Relaxed crystal structures

Rb3LuGe2O7 (P63/mmc), relaxed in r2SCANh:
{"group": "P6_3/mmc", "cell": {"a": 5.942, "c": 14.557}, "sites": [["Lu", "2a", 0, 0, 0], ["Rb", "2b", 0, 0, 0.25], ["Rb", "4f", "1/3", "2/3", 0.5949], ["Ge", "4f", "1/3", "2/3", 0.1277], ["O", "2c", "1/3", "2/3", 0.25], ["O", "12k", 0.1728, 0.3456, 0.0911]]}

CsLuGeO4 (Pna21), relaxed in r2SCANh:
{"group": "Pna2_1", "cell": {"a": 9.435, "b": 10.298, "c": 5.969}, "sites": [["Cs", "4a", 0.4934, 0.1957, 0.75], ["Lu", "4a", 0.1868, 0.0731, 0.2097], ["Ge", "4a", 0.2877, 0.4145, 0.2118], ["O", "4a", 0.9704, 0.067, 0.2302], ["O", "4a", 0.2469, 0.2582, 0.1208], ["O", "4a", 0.2801, 0.0227, 0.5127], ["O", "4a", 0.2835, 0.9497, -0.025]]}

Cs2HfGe3O9 (P212121), relaxed in r2SCANh:
{"group": "P2_12_12_1", "cell": {"a": 10.767, "b": 13.726, "c": 7.648}, "sites": [["Cs", "4a", 0.2159, 0.6262, 0.2017], ["Cs", "4a", 0.4311, 0.0898, 0.7335], ["Hf", "4a", 0.443, 0.2183, 0.2538], ["Ge", "4a", 0.1624, 0.1757, 0.026], ["Ge", "4a", 0.039, 0.0444, 0.742], ["Ge", "4a", 0.6441, 0.3306, 0.5644], ["O", "4a", 0.4219, 0.3697, 0.2469], ["O", "4a", 0.3178, 0.1994, 0.0551], ["O", "4a", 0.505, 0.0744, 0.2684], ["O", "4a", 0.5612, 0.2379, 0.4682], ["O", "4a", 0.5882, 0.2297, 0.0769], ["O", "4a", 0.3, 0.1974, 0.4337], ["O", "4a", 0.1153, 0.0567, 0.5378], ["O", "4a", 0.1539, 0.0681, 0.9017], ["O", "4a", 0.0845, 0.1479, 0.2235]]}

Cs3Hf3Ge3TaO16 (R3m), relaxed in r2SCANh:
{"group": "R3m", "cell": {"a": 11.534, "c": 14.375}, "sites": [["Cs", "9b", 0.1672, 0.8328, 0.34], ["Hf", "9b", 0.905, 0.095, 0.9595], ["Ta", "3a", 0, 0, 0.1411], ["Ge", "9b", 0.8335, 0.1665, 0.172], ["O", "3a", 0, 0, 0.8946], ["O", "9b", 0.0758, 0.9242, 0.0484], ["O", "9b", 0.9169, 0.0831, 0.212], ["O", "9b", 0.8279, 0.1721, 0.0514], ["O", "18c", 0.2574, 0.2614, 0.881]]}

Rb3Hf3Ge3TaO16 (R3m), relaxed in r2SCANh:
{"group": "R3m", "cell": {"a": 11.45, "c": 14.311}, "sites": [["Rb", "9b", 0.168, 0.832, 0.34], ["Hf", "9b", 0.9041, 0.0959, 0.9679], ["Ta", "3a", 0, 0, 0.1501], ["Ge", "9b", 0.8333, 0.1667, 0.1804], ["O", "3a", 0, 0, 0.9027], ["O", "9b", 0.0765, 0.9235, 0.0572], ["O", "9b", 0.9168, 0.0832, 0.2221], ["O", "9b", 0.8262, 0.1738, 0.0595], ["O", "18c", 0.2605, 0.2636, 0.8896]]}

Rb2HfGe3O9 (P63/m), relaxed in r2SCANh:
{"group": "P6_3/m", "cell": {"a": 7.183, "c": 10.62}, "sites": [["Rb", "4f", "1/3", "2/3", 0.0572], ["Hf", "2b", 0, 0, 0], ["Ge", "6h", 0.3756, 0.1274, 0.25], ["O", "6h", 0.4818, 0.4079, 0.25], ["O", "12i", 0.0174, 0.7722, 0.6111]]}

Cs3Hf3Ge3SbO16 (R3m), relaxed in r2SCANh:
{"group": "R3m", "cell": {"a": 11.448, "c": 14.44}, "sites": [["Cs", "9b", 0.1641, 0.8359, 0.34], ["Hf", "9b", 0.9038, 0.0962, 0.9566], ["Sb", "3a", 0, 0, 0.1367], ["Ge", "9b", 0.836, 0.164, 0.1706], ["O", "3a", 0, 0, 0.8936], ["O", "9b", 0.077, 0.923, 0.0473], ["O", "9b", 0.9191, 0.0809, 0.2143], ["O", "9b", 0.8282, 0.1718, 0.0509], ["O", "18c", 0.2589, 0.2643, 0.8804]]}

Cs3LuHf2Ge3TeO16 (Cm), relaxed in r2SCANh:
{"group": "Cm", "cell": {"a": 11.675, "b": 11.56, "c": 8.196, "beta": 86.41}, "sites": [["Cs", "2a", 0.5, 0, 0.005], ["Cs", "4b", 0.2517, 0.2479, 0.4989], ["Te", "2a", 0.1259, 0, 0.1253], ["Lu", "2a", 0.8421, 0, 0.1544], ["Hf", "4b", -0.0026, 0.1434, 0.8542], ["Ge", "2a", -0.0032, 0, 0.4958], ["Ge", "4b", 0.2411, 0.2459, 0.0035], ["O", "2a", 0.1225, 0, 0.8896], ["O", "2a", 0.8927, 0, 0.8854], ["O", "4b", 0.0083, 0.1152, 0.1197], ["O", "2a", 0.1229, 0, 0.3587], ["O", "4b", 0.2444, 0.1146, 0.1202], ["O", "2a", 0.8669, 0, 0.4098], ["O", "4b", 0.7303, 0.1433, 0.1435], ["O", "4b", 0.014, 0.1254, 0.6108], ["O", "4b", 0.1326, 0.2533, 0.8686], ["O", "4b", 0.8724, 0.2597, 0.8888]]}

Rb4Hf4Ge3O16 (R3m), relaxed in r2SCANh:
{"group": "R3m", "cell": {"a": 11.526, "c": 14.384}, "sites": [["Rb", "9b", 0.1964, 0.8036, 0.31], ["Rb", "3a", 0, 0, 0.3209], ["Hf", "9b", 0.9053, 0.0947, 0.9071], ["Hf", "3a", 0, 0, 0.0876], ["Ge", "9b", 0.8345, 0.1655, 0.1219], ["O", "3a", 0, 0, 0.8381], ["O", "9b", 0.078, 0.922, -0.0093], ["O", "9b", 0.915, 0.085, 0.1687], ["O", "9b", 0.8274, 0.1726, -0.0001], ["O", "18c", 0.258, 0.2581, 0.8236]]}

Cs2RbHf3Ge3SbO16 (Cm), relaxed in r2SCANh:
{"group": "Cm", "cell": {"a": 11.646, "b": 11.412, "c": 8.183, "beta": 88.35}, "sites": [["Rb", "2a", 0.4873, 0, 0.0016], ["Cs", "4b", 0.2577, 0.2471, 0.5032], ["Sb", "2a", 0.1368, 0, 0.1366], ["Hf", "2a", 0.86, 0, 0.1493], ["Hf", "4b", 0.0049, 0.1448, 0.8604], ["Ge", "2a", 0.0068, 0, 0.4986], ["Ge", "4b", 0.2524, 0.2463, 0.0064], ["O", "2a", 0.1247, 0, 0.893], ["O", "2a", 0.8934, 0, 0.8941], ["O", "4b", 0.009, 0.116, 0.1241], ["O", "2a", 0.1337, 0, 0.3759], ["O", "4b", 0.256, 0.1207, 0.132], ["O", "2a", 0.879, 0, 0.3947], ["O", "4b", 0.7509, 0.1354, 0.1405], ["O", "4b", 0.0126, 0.1271, 0.6162], ["O", "4b", 0.1367, 0.2592, 0.879], ["O", "4b", 0.878, 0.2632, 0.8858]]}

Cs3Lu2Ge3TaTeO16 (Cm), relaxed in r2SCANh:
{"group": "Cm", "cell": {"a": 12.035, "b": 11.161, "c": 8.254, "beta": 88.89}, "sites": [["Cs", "2a", 0.5, 0, 0.005], ["Cs", "4b", 0.2556, 0.2477, 0.4963], ["Te", "2a", 0.1278, 0, 0.1216], ["Ta", "2a", 0.8648, 0, 0.1254], ["Lu", "4b", 0.0025, 0.156, 0.8384], ["Ge", "2a", 0.0037, 0, 0.4766], ["Ge", "4b", 0.2514, 0.2448, -0.0137], ["O", "2a", 0.1244, 0, 0.892], ["O", "2a", 0.8884, 0, 0.8955], ["O", "4b", 0.007, 0.1143, 0.12], ["O", "2a", 0.1286, 0, 0.3533], ["O", "4b", 0.2387, 0.1227, 0.1271], ["O", "2a", 0.882, 0, 0.3627], ["O", "4b", 0.7677, 0.1355, 0.1272], ["O", "4b", 0.0088, 0.1314, 0.5857], ["O", "4b", 0.1371, 0.2761, 0.8731], ["O", "4b", 0.8703, 0.2799, 0.873]]}

Cs2Hf3Ge3WO16 (Cm), relaxed in r2SCANh:
{"group": "Cm", "cell": {"a": 11.892, "b": 11.526, "c": 8.113, "beta": 88.23}, "sites": [["Cs", "4b", 0.2577, 0.2509, 0.5032], ["W", "2a", 0.1382, 0, 0.1261], ["Hf", "2a", 0.863, 0, 0.1433], ["Hf", "4b", 0.0059, 0.1478, 0.8578], ["Ge", "2a", 0.0055, 0, 0.4975], ["Ge", "4b", 0.2542, 0.2504, -0.0042], ["O", "2a", 0.1247, 0, 0.8929], ["O", "2a", 0.9013, 0, 0.8896], ["O", "4b", 0.0131, 0.1113, 0.1188], ["O", "2a", 0.1248, 0, 0.3601], ["O", "4b", 0.2419, 0.122, 0.1187], ["O", "2a", 0.8818, 0, 0.391], ["O", "4b", 0.7611, 0.1377, 0.1375], ["O", "4b", 0.0163, 0.1262, 0.612], ["O", "4b", 0.1399, 0.2535, 0.8704], ["O", "4b", 0.8764, 0.2565, 0.8744]]}

Cs2Hf3Ge3TeO16 (Cm), relaxed in r2SCANh:
{"group": "Cm", "cell": {"a": 11.895, "b": 11.412, "c": 8.098, "beta": 87.72}, "sites": [["Cs", "4b", 0.2577, 0.2444, 0.5032], ["Te", "2a", 0.1296, 0, 0.1285], ["Hf", "2a", 0.8545, 0, 0.1451], ["Hf", "4b", 0.0009, 0.1497, 0.8563], ["Ge", "2a", 0.0019, 0, 0.4945], ["Ge", "4b", 0.2491, 0.2448, 0.0007], ["O", "2a", 0.1216, 0, 0.8924], ["O", "2a", 0.8972, 0, 0.893], ["O", "4b", 0.0089, 0.1137, 0.1241], ["O", "2a", 0.1266, 0, 0.3647], ["O", "4b", 0.2414, 0.1188, 0.131], ["O", "2a", 0.8775, 0, 0.3918], ["O", "4b", 0.7562, 0.1402, 0.1404], ["O", "4b", 0.0123, 0.1266, 0.6116], ["O", "4b", 0.1365, 0.2525, 0.8734], ["O", "4b", 0.8726, 0.2596, 0.8796]]}

Cs2RbHf3Ge3SbO16 (Cmc21), relaxed in r2SCANh:
{"group": "Cmc2_1", "cell": {"a": 11.412, "b": 11.648, "c": 16.36}, "sites": [["Rb", "4a", 0, 0.4721, 0.0003], ["Cs", "8b", 0.2469, 0.2577, 0.2517], ["Sb", "4a", 0, 0.1256, 0.0683], ["Hf", "4a", 0, 0.8489, 0.0746], ["Hf", "8b", 0.1448, 0.988, 0.9302], ["Ge", "4a", 0, 0.003, 0.2493], ["Ge", "8b", 0.2464, 0.2384, 0.0032], ["O", "4a", 0, 0.1083, 0.9463], ["O", "4a", 0, 0.8771, 0.9473], ["O", "8b", 0.116, -0.0023, 0.0621], ["O", "4a", 0, 0.1275, 0.188], ["O", "8b", 0.1206, 0.2448, 0.0657], ["O", "4a", 0, 0.8733, 0.1973], ["O", "8b", 0.1356, 0.74, 0.0705], ["O", "8b", 0.1271, 0.9895, 0.8081], ["O", "8b", 0.2595, 0.12, 0.9397], ["O", "8b", 0.2629, 0.8614, 0.9427]]}

Cs2RbHf3Ge3SbO16 (Pc), relaxed in r2SCANh:
{"group": "Pc", "cell": {"a": 8.183, "b": 11.413, "c": 11.645, "beta": 88.37}, "sites": [["Rb", "2a", 0.002, 0.2573, 0.4866], ["Cs", "2a", 0.503, 0.4998, 0.2554], ["Cs", "2a", 0.5033, 0.0054, 0.2602], ["Sb", "2a", 0.1365, 0.2526, 0.137], ["Hf", "2a", 0.149, 0.2472, 0.8601], ["Hf", "2a", 0.86, 0.3941, 1.0024], ["Hf", "2a", 0.8605, 0.1047, 0.0078], ["Ge", "2a", 0.4984, 0.2498, 0.0069], ["Ge", "2a", 0.0063, 0.5009, 0.2481], ["Ge", "2a", 0.0063, 0.0085, 0.2573], ["O", "2a", 0.8929, 0.2528, 0.1249], ["O", "2a", 0.8939, 0.2474, 0.8937], ["O", "2a", 0.1241, 0.3659, 1.0067], ["O", "2a", 0.1238, 0.1341, 0.0117], ["O", "2a", 0.3758, 0.2515, 0.1339], ["O", "2a", 0.1338, 0.3765, 0.253], ["O", "2a", 0.13, 0.1351, 0.2594], ["O", "2a", 0.3944, 0.2483, 0.8792], ["O", "2a", 0.1385, 0.3796, 0.7473], ["O", "2a", 0.142, 0.1088, 0.755], ["O", "2a", 0.6159, 0.3771, 1.0113], ["O", "2a", 0.6162, 0.123, 0.0143], ["O", "2a", 0.881, 0.5127, 0.131], ["O", "2a", 0.8765, -0.0051, 0.1431], ["O", "2a", 0.8838, 0.5095, 0.8727], ["O", "2a", 0.8877, 0.983, 0.884]]}

Cs2RbHf3Ge3SbO16 (Cc), relaxed in r2SCANh:
{"group": "Cc", "cell": {"a": 11.669, "b": 11.433, "c": 16.302, "beta": 88.37}, "sites": [["Cs", "4a", 0.504, -0.0003, 0.006], ["Rb", "4a", 0.2446, 0.2426, 0.2453], ["Cs", "4a", 0.2566, 0.7533, 0.2529], ["Sb", "4a", 0.1368, -0.0004, 0.0692], ["Hf", "4a", 0.8603, -0.0006, 0.0756], ["Hf", "4a", 0.0045, 0.1445, 0.9309], ["Hf", "4a", 0.0052, 0.8553, 0.9307], ["Ge", "4a", 0.0064, -0.0001, 0.2501], ["Ge", "4a", 0.2527, 0.2457, 0.0045], ["Ge", "4a", 0.2526, 0.7536, 0.0035], ["O", "4a", 0.1246, -0.0002, 0.9473], ["O", "4a", 0.8938, -0.0005, 0.9475], ["O", "4a", 0.0087, 0.1152, 0.0633], ["O", "4a", 0.0089, 0.8839, 0.0631], ["O", "4a", 0.1338, 0.0012, 0.1891], ["O", "4a", 0.2548, 0.1213, 0.0684], ["O", "4a", 0.2545, 0.8778, 0.0676], ["O", "4a", 0.8784, -0.0006, 0.1987], ["O", "4a", 0.7507, 0.1341, 0.07], ["O", "4a", 0.7507, 0.8639, 0.0721], ["O", "4a", 0.0137, 0.1269, 0.8087], ["O", "4a", 0.0135, 0.8721, 0.808], ["O", "4a", 0.1369, 0.2579, 0.9407], ["O", "4a", 0.1374, 0.7416, 0.9391], ["O", "4a", 0.8781, 0.2623, 0.9435], ["O", "4a", 0.8778, 0.7381, 0.9438]]}
